Relaxed structures: Fm-3m Au(100) on Imma Zn2SnO4(010) [spinel (110)]

6 cells of Au(100) on 1 of Zn2SnO4(010), with [011] along [100]; the film is strained by +2.9% and −0.7% in the plane and −2.0% along its normal. The learned potential PET-MAD placed the film on the substrate, for up to three pairs of terminations. DFT then relaxed up to 6 Å on each side of the interface, with the rest of the substrate held and the rest of the film rigid, and the same atoms of each slab alone.

The interface (36 Au, 64 O, 16 Sn and 32 Zn atoms), relaxed in r2SCAN+rVV10:
148
Lattice="5.9844 0 0 0 8.6596 0 0 0 50.4" pbc="T T F"
O 1.538 4.571 7.406
O 4.448 4.571 7.404
O 1.453 8.418 7.404
O 4.529 8.416 7.406
Zn 1.496 6.496 7.643
Zn 4.489 6.494 7.641
Zn 2.992 0.754 7.835
Zn 0.001 3.574 7.836
Sn 0 0.033 8.796
Sn 2.994 4.294 8.796
O 5.983 2.065 8.982
O 2.991 2.263 8.982
O 2.993 6.356 8.954
O 0.001 6.633 8.955
O 1.391 0.06 10.443
O 4.593 0.06 10.442
O 1.601 4.268 10.442
O 4.385 4.269 10.444
Zn 1.496 2.165 10.496
Zn 4.488 2.165 10.496
Zn 0 5.482 10.53
Zn 2.993 7.506 10.529
O 5.983 2.042 11.922
O 2.991 2.287 11.923
Sn 0 0 12.002
Sn 2.992 4.33 12.002
O 2.992 6.368 12.107
O 0 6.622 12.107
Zn 2.992 1.222 13.561
Zn 0 3.108 13.561
O 1.593 4.335 13.561
O 4.391 4.335 13.561
Zn 1.496 6.495 13.561
Zn 4.488 6.495 13.561
O 1.399 8.654 13.561
O 4.585 8.654 13.561
O 2.992 6.368 15.014
O 0 6.622 15.014
Sn 0 0 15.12
Sn 2.992 4.33 15.12
O 0 2.038 15.226
O 2.992 2.292 15.226
O 1.399 0.006 16.679
O 4.585 0.006 16.679
Zn 1.496 2.165 16.679
Zn 4.488 2.165 16.679
O 1.593 4.324 16.679
O 4.391 4.324 16.679
Zn 0 5.552 16.679
Zn 2.992 7.438 16.679
O 0 2.038 18.132
O 2.992 2.292 18.132
Sn 0 0 18.238
Sn 2.992 4.33 18.238
O 2.992 6.368 18.343
O 0 6.622 18.343
Zn 2.992 1.222 19.797
Zn 0 3.108 19.797
O 1.593 4.335 19.797
O 4.391 4.335 19.797
Zn 1.496 6.495 19.797
Zn 4.488 6.495 19.797
O 1.399 8.654 19.797
O 4.585 8.654 19.797
O 2.992 6.368 21.25
O 0 6.622 21.25
Sn 0 0 21.356
Sn 2.992 4.33 21.356
O 0 2.038 21.461
O 2.992 2.292 21.461
O 1.399 0.006 22.915
O 4.585 0.006 22.915
Zn 1.496 2.165 22.915
Zn 4.488 2.165 22.915
O 1.593 4.324 22.915
O 4.391 4.324 22.915
Zn 0 5.552 22.915
Zn 2.992 7.438 22.915
O 0 2.038 24.368
O 2.992 2.292 24.368
Sn 0 0 24.474
Sn 2.992 4.33 24.474
O 2.992 6.368 24.579
O 0 6.622 24.579
O 1.397 0.016 26.032
O 4.587 0.018 26.031
Zn 2.992 1.239 26.044
Zn 0 3.091 26.044
O 1.595 4.313 26.031
O 4.39 4.315 26.032
Zn 1.491 6.492 26.023
Zn 4.483 6.499 26.023
O 2.985 6.329 27.436
O 5.977 6.662 27.436
Sn 0 0.053 27.582
Sn 2.992 4.278 27.582
O 0 2.081 27.751
O 2.992 2.25 27.752
Zn 5.969 5.489 28.994
Zn 2.976 7.502 28.993
O 1.602 4.345 29.134
O 4.594 8.646 29.134
O 4.365 4.343 29.15
O 1.373 8.648 29.15
Zn 1.49 2.154 29.266
Zn 4.482 2.177 29.266
O 5.962 1.784 30.644
O 2.97 2.548 30.644
Sn 2.956 4.638 30.687
O 0.138 6.349 30.705
O 3.129 6.643 30.705
Sn 5.949 8.354 30.687
Au 2.967 1.697 32.643
Au 5.957 2.637 32.643
Au 0.905 5.3 32.571
Au 3.897 7.694 32.572
Au 4.041 4.802 33.088
Au 1.049 8.194 33.088
Au 5.003 0.694 34.568
Au 2.009 3.642 34.565
Au 2.404 6.49 34.861
Au 5.396 6.506 34.861
Au 2.27 0.831 35.091
Au 5.262 3.506 35.091
Au 3.769 5.04 36.89
Au 0.845 5.073 36.906
Au 3.837 7.923 36.906
Au 0.776 7.957 36.89
Au 0.77 2.157 36.968
Au 3.762 2.18 36.968
Au 2.293 0.725 38.93
Au 5.286 0.725 38.93
Au 2.293 3.611 38.93
Au 5.286 3.611 38.93
Au 2.293 6.497 38.93
Au 5.286 6.497 38.93
Au 0.794 2.16 40.958
Au 3.787 2.16 40.958
Au 0.794 5.046 40.958
Au 3.787 5.046 40.958
Au 0.794 7.933 40.958
Au 3.787 7.933 40.958
Au 2.291 0.718 42.951
Au 5.284 0.718 42.951
Au 2.291 3.605 42.951
Au 5.284 3.605 42.951
Au 2.291 6.491 42.951
Au 5.284 6.491 42.951

The slab of Imma Zn2SnO4(010) [spinel (110)] alone (64 O, 16 Sn and 32 Zn atoms), relaxed in r2SCAN+rVV10:
112
Lattice="5.9844 0 0 0 8.6596 0 0 0 38.4" pbc="T T F"
O 1.538 4.571 7.496
O 4.448 4.571 7.494
O 1.453 8.418 7.494
O 4.529 8.416 7.495
Zn 1.496 6.496 7.733
Zn 4.489 6.494 7.731
Zn 2.992 0.754 7.925
Zn 0.001 3.574 7.926
Sn 0 0.033 8.886
Sn 2.994 4.294 8.886
O 2.993 6.356 9.044
O 0.001 6.633 9.045
O 5.983 2.065 9.072
O 2.991 2.263 9.072
O 1.391 0.06 10.533
O 4.593 0.06 10.532
O 1.601 4.268 10.532
O 4.385 4.269 10.533
Zn 1.496 2.165 10.586
Zn 4.488 2.165 10.586
Zn 0 5.482 10.62
Zn 2.993 7.506 10.619
O 5.983 2.042 12.012
O 2.991 2.287 12.013
Sn 0 0 12.092
Sn 2.992 4.33 12.092
O 2.992 6.368 12.197
O 0 6.622 12.197
Zn 2.992 1.222 13.651
Zn 0 3.108 13.651
O 1.593 4.335 13.651
O 4.391 4.335 13.651
Zn 1.496 6.495 13.651
Zn 4.488 6.495 13.651
O 1.399 8.654 13.651
O 4.585 8.654 13.651
O 2.992 6.368 15.104
O 0 6.622 15.104
Sn 0 0 15.21
Sn 2.992 4.33 15.21
O 0 2.038 15.315
O 2.992 2.292 15.315
O 1.399 0.006 16.769
O 4.585 0.006 16.769
Zn 1.496 2.165 16.769
Zn 4.488 2.165 16.769
O 1.593 4.324 16.769
O 4.391 4.324 16.769
Zn 0 5.552 16.769
Zn 2.992 7.438 16.769
O 0 2.038 18.222
O 2.992 2.292 18.222
Sn 0 0 18.328
Sn 2.992 4.33 18.328
O 2.992 6.368 18.433
O 0 6.622 18.433
Zn 2.992 1.222 19.887
Zn 0 3.108 19.887
O 1.593 4.335 19.887
O 4.391 4.335 19.887
Zn 1.496 6.495 19.887
Zn 4.488 6.495 19.887
O 1.399 8.654 19.887
O 4.585 8.654 19.887
O 2.992 6.368 21.34
O 0 6.622 21.34
Sn 0 0 21.446
Sn 2.992 4.33 21.446
O 0 2.038 21.551
O 2.992 2.292 21.551
O 1.399 0.006 23.005
O 4.585 0.006 23.005
Zn 1.496 2.165 23.005
Zn 4.488 2.165 23.005
O 1.593 4.324 23.005
O 4.391 4.324 23.005
Zn 0 5.552 23.005
Zn 2.992 7.438 23.005
O 0 2.038 24.458
O 2.992 2.292 24.458
Sn 0 0 24.564
Sn 2.992 4.33 24.564
O 2.992 6.368 24.669
O 0 6.622 24.669
O 1.401 0.025 26.113
O 4.583 0.024 26.113
Zn 2.992 1.248 26.149
Zn 0 3.082 26.149
O 1.591 4.306 26.113
O 4.394 4.306 26.113
Zn 1.496 6.495 26.121
Zn 4.489 6.495 26.12
O 2.993 6.307 27.535
O 0 6.683 27.534
Sn 2.992 4.257 27.65
Sn 0 0.074 27.65
O 0 2.084 27.88
O 2.993 2.246 27.88
O 1.564 4.362 29.192
O 4.421 4.362 29.191
Zn 0.001 5.587 29.157
Zn 2.993 7.405 29.157
O 1.429 8.63 29.191
O 4.557 8.63 29.192
Zn 1.497 2.165 29.438
Zn 4.489 2.166 29.438
Sn 2.993 4.612 30.666
Sn 0.001 8.379 30.666
O 0.001 1.663 30.827
O 2.993 2.668 30.828
O 0.003 6.494 30.903
O 2.995 6.497 30.903

The strained slab of Fm-3m Au(100) alone (36 Au atoms), relaxed in r2SCAN+rVV10:
36
Lattice="5.9844 0 0 0 8.6596 0 0 0 24" pbc="T T F"
Au 0.771 2.171 7.007
Au 3.764 2.171 7.007
Au 0.773 5.058 7.007
Au 3.765 5.058 7.007
Au 0.771 7.944 7.007
Au 3.765 7.944 7.007
Au 2.266 0.728 8.979
Au 5.258 0.728 8.981
Au 2.266 3.614 8.98
Au 5.258 3.614 8.98
Au 2.267 6.501 8.98
Au 5.259 6.5 8.981
Au 0.767 2.171 10.993
Au 3.759 2.171 10.993
Au 0.767 5.058 10.993
Au 3.76 5.058 10.993
Au 0.768 7.945 10.993
Au 3.759 7.945 10.993
Au 2.261 0.728 13.009
Au 5.253 0.728 13.009
Au 2.261 3.614 13.009
Au 5.253 3.614 13.009
Au 2.261 6.501 13.009
Au 5.253 6.501 13.009
Au 0.762 2.163 15.036
Au 3.754 2.163 15.036
Au 0.762 5.049 15.036
Au 3.754 5.049 15.036
Au 0.762 7.936 15.036
Au 3.754 7.936 15.036
Au 2.258 0.721 17.029
Au 5.251 0.721 17.029
Au 2.258 3.608 17.029
Au 5.251 3.608 17.029
Au 2.258 6.494 17.029
Au 5.251 6.494 17.029

The interface (36 Au, 64 O, 16 Sn and 32 Zn atoms), relaxed in r2SCAN+rVV10:
148
Lattice="5.9844 0 0 0 8.6596 0 0 0 50.4" pbc="T T F"
O 0.005 2.157 7.371
O 2.995 2.173 7.367
O 2.994 6.004 7.461
O 0.005 6.984 7.465
Sn 0.003 0.271 7.609
Sn 2.993 4.059 7.607
Zn 1.502 6.497 8.847
Zn 4.493 6.492 8.846
O 1.439 0.024 9.085
O 4.549 0.022 9.082
Zn 2.995 1.258 9.1
Zn 0.001 3.07 9.104
O 1.557 4.306 9.083
O 4.429 4.306 9.084
O 2.991 6.412 10.4
O 5.983 6.577 10.4
Sn 2.993 4.396 10.624
Sn 0 8.593 10.623
O 0 1.984 10.738
O 2.993 2.345 10.736
Zn 0.001 5.582 12.123
Zn 2.993 7.408 12.124
Zn 1.499 2.163 12.154
Zn 4.491 2.166 12.155
O 1.59 4.351 12.164
O 4.395 4.352 12.164
O 1.402 8.638 12.164
O 4.583 8.639 12.164
O 0 2.038 13.606
O 2.992 2.292 13.606
Sn 0 0 13.712
Sn 2.992 4.33 13.712
O 2.992 6.368 13.817
O 0 6.622 13.817
Zn 2.992 1.222 15.271
Zn 0 3.108 15.271
O 1.593 4.335 15.271
O 4.391 4.335 15.271
Zn 1.496 6.495 15.271
Zn 4.488 6.495 15.271
O 1.399 8.654 15.271
O 4.585 8.654 15.271
O 2.992 6.368 16.724
O 0 6.622 16.724
Sn 0 0 16.83
Sn 2.992 4.33 16.83
O 0 2.038 16.935
O 2.992 2.292 16.935
O 1.399 0.006 18.389
O 4.585 0.006 18.389
Zn 1.496 2.165 18.389
Zn 4.488 2.165 18.389
O 1.593 4.324 18.389
O 4.391 4.324 18.389
Zn 0 5.552 18.389
Zn 2.992 7.438 18.389
O 0 2.038 19.842
O 2.992 2.292 19.842
Sn 0 0 19.948
Sn 2.992 4.33 19.948
O 2.992 6.368 20.053
O 0 6.622 20.053
Zn 2.992 1.222 21.507
Zn 0 3.108 21.507
O 1.593 4.335 21.507
O 4.391 4.335 21.507
Zn 1.496 6.495 21.507
Zn 4.488 6.495 21.507
O 1.399 8.654 21.507
O 4.585 8.654 21.507
O 2.992 6.368 22.96
O 0 6.622 22.96
Sn 0 0 23.066
Sn 2.992 4.33 23.066
O 0 2.038 23.171
O 2.992 2.292 23.171
O 1.399 0.006 24.625
O 4.585 0.006 24.625
Zn 1.496 2.165 24.625
Zn 4.488 2.165 24.625
O 1.593 4.324 24.625
O 4.391 4.324 24.625
Zn 0 5.552 24.625
Zn 2.992 7.438 24.625
O 0 2.038 26.069
O 2.992 2.293 26.069
Sn 0 0.001 26.185
Sn 2.992 4.33 26.184
O 2.992 6.371 26.28
O 0 6.62 26.28
Zn 2.992 1.156 27.674
Zn 5.984 3.177 27.673
O 1.602 4.377 27.736
O 4.381 4.377 27.736
Zn 1.495 6.496 27.708
Zn 4.488 6.496 27.708
O 1.389 8.615 27.737
O 4.594 8.615 27.736
O 2.991 6.39 29.214
O 5.983 6.603 29.216
O 5.983 2.015 29.276
O 2.991 2.318 29.277
Sn 2.991 4.378 29.346
Sn 5.983 8.616 29.347
Zn 1.494 2.167 30.568
Zn 4.488 2.168 30.568
O 1.497 0.182 30.709
O 4.484 0.183 30.708
O 1.49 4.151 30.706
O 4.491 4.151 30.707
Zn 5.983 5.413 30.746
Zn 2.991 7.584 30.741
Au 1.487 6.521 32.861
Au 4.483 6.52 32.861
Au 1.468 0.778 33.021
Au 4.497 0.777 33.022
Au 1.507 3.619 33.025
Au 4.463 3.618 33.025
Au 5.977 5.111 34.944
Au 2.984 7.939 34.936
Au 2.984 2.184 34.983
Au 5.977 2.206 34.983
Au 2.985 5.11 34.958
Au 5.976 7.941 34.953
Au 1.488 0.752 36.975
Au 4.48 0.752 36.975
Au 1.488 3.639 36.976
Au 4.48 3.639 36.976
Au 1.488 6.527 36.974
Au 4.48 6.527 36.974
Au 2.984 2.195 38.987
Au 5.976 2.195 38.987
Au 2.984 5.082 38.987
Au 5.976 5.082 38.987
Au 2.984 7.968 38.987
Au 5.976 7.968 38.987
Au 1.485 0.744 41.015
Au 4.477 0.744 41.015
Au 1.485 3.63 41.015
Au 4.477 3.63 41.015
Au 1.485 6.517 41.015
Au 4.477 6.517 41.015
Au 2.982 2.189 43.008
Au 5.974 2.189 43.008
Au 2.982 5.075 43.008
Au 5.974 5.075 43.008
Au 2.982 7.962 43.008
Au 5.974 7.962 43.008

The slab of Imma Zn2SnO4(010) [spinel (110)] alone (64 O, 16 Sn and 32 Zn atoms), relaxed in r2SCAN+rVV10:
112
Lattice="5.9844 0 0 0 8.6596 0 0 0 38.4" pbc="T T F"
O 0.005 2.157 7.496
O 2.995 2.173 7.491
O 2.994 6.004 7.586
O 0.005 6.984 7.589
Sn 0.003 0.271 7.733
Sn 2.993 4.059 7.732
Zn 1.502 6.497 8.972
Zn 4.493 6.492 8.97
O 1.439 0.024 9.209
O 4.549 0.022 9.206
Zn 2.995 1.258 9.224
Zn 0.001 3.07 9.228
O 1.557 4.306 9.207
O 4.429 4.306 9.208
O 2.991 6.412 10.524
O 5.983 6.577 10.524
Sn 2.993 4.396 10.748
Sn 0 8.593 10.747
O 0 1.984 10.863
O 2.993 2.345 10.86
Zn 0.001 5.582 12.247
Zn 2.993 7.408 12.248
Zn 1.499 2.163 12.278
Zn 4.491 2.166 12.279
O 1.59 4.351 12.288
O 4.395 4.352 12.289
O 1.402 8.638 12.288
O 4.583 8.639 12.288
O 0 2.038 13.73
O 2.992 2.292 13.73
Sn 0 0 13.836
Sn 2.992 4.33 13.836
O 2.992 6.368 13.941
O 0 6.622 13.941
Zn 2.992 1.222 15.395
Zn 0 3.108 15.395
O 1.593 4.335 15.395
O 4.391 4.335 15.395
Zn 1.496 6.495 15.395
Zn 4.488 6.495 15.395
O 1.399 8.654 15.395
O 4.585 8.654 15.395
O 2.992 6.368 16.849
O 0 6.622 16.849
Sn 0 0 16.954
Sn 2.992 4.33 16.954
O 0 2.038 17.059
O 2.992 2.292 17.059
O 1.399 0.006 18.513
O 4.585 0.006 18.513
Zn 1.496 2.165 18.513
Zn 4.488 2.165 18.513
O 1.593 4.324 18.513
O 4.391 4.324 18.513
Zn 0 5.552 18.513
Zn 2.992 7.438 18.513
O 0 2.038 19.966
O 2.992 2.292 19.966
Sn 0 0 20.072
Sn 2.992 4.33 20.072
O 2.992 6.368 20.177
O 0 6.622 20.177
Zn 2.992 1.222 21.631
Zn 0 3.108 21.631
O 1.593 4.335 21.631
O 4.391 4.335 21.631
Zn 1.496 6.495 21.631
Zn 4.488 6.495 21.631
O 1.399 8.654 21.631
O 4.585 8.654 21.631
O 2.992 6.368 23.084
O 0 6.622 23.084
Sn 0 0 23.19
Sn 2.992 4.33 23.19
O 0 2.038 23.296
O 2.992 2.292 23.296
O 1.399 0.006 24.749
O 4.585 0.006 24.749
Zn 1.496 2.165 24.749
Zn 4.488 2.165 24.749
O 1.593 4.324 24.749
O 4.391 4.324 24.749
Zn 0 5.552 24.749
Zn 2.992 7.438 24.749
O 0 2.031 26.181
O 2.992 2.299 26.181
Sn 2.992 4.332 26.32
Sn 0 8.657 26.319
O 2.992 6.371 26.397
O 0 6.619 26.396
Zn 2.992 1.157 27.767
Zn 0 3.173 27.767
Zn 1.496 6.495 27.819
Zn 4.488 6.495 27.819
O 1.601 4.389 27.874
O 4.384 4.389 27.874
O 1.391 8.601 27.874
O 4.593 8.601 27.874
O 0 2.027 29.347
O 2.992 2.302 29.347
O 2.992 6.389 29.333
O 0 6.6 29.333
Sn 2.992 4.362 29.519
Sn 0 8.627 29.519
Zn 0 5.08 30.469
Zn 2.992 7.909 30.469
Zn 1.496 2.165 30.661
Zn 4.488 2.165 30.661
O 1.454 0.244 30.903
O 4.53 0.244 30.903
O 1.538 4.085 30.903
O 4.446 4.085 30.903
